Relaxed crystal structures

Nb5Os (Cmmm), relaxed in r2SCAN:
{"group": "Cmmm", "cell": {"a": 4.578, "b": 9.801, "c": 4.584}, "sites": [["Nb", "2a", 0, 0, 0], ["Nb", "4i", 0, 0.3375, 0], ["Nb", "4j", 0, 0.1625, 0.5], ["Os", "2c", 0.5, 0, 0.5]]}

Nb5Ru (Cmmm), relaxed in r2SCAN:
{"group": "Cmmm", "cell": {"a": 4.622, "b": 13.762, "c": 3.233}, "sites": [["Nb", "2a", 0, 0, 0], ["Nb", "4i", 0, 0.3378, 0], ["Nb", "4j", 0, 0.1651, 0.5], ["Ru", "2c", 0.5, 0, 0.5]]}

Nb3Tc (P4/mmm), relaxed in r2SCAN:
{"group": "P4/mmm", "cell": {"a": 3.218, "c": 6.554}, "sites": [["Nb", "1a", 0, 0, 0], ["Nb", "2h", 0.5, 0.5, 0.2598], ["Tc", "1b", 0, 0, 0.5]]}

Nb3Tc (P4/mmm), relaxed in r2SCAN:
{"group": "P4/mmm", "cell": {"a": 4.566, "c": 3.235}, "sites": [["Tc", "1a", 0, 0, 0], ["Nb", "1c", 0.5, 0.5, 0], ["Nb", "2e", 0, 0.5, 0.5]]}
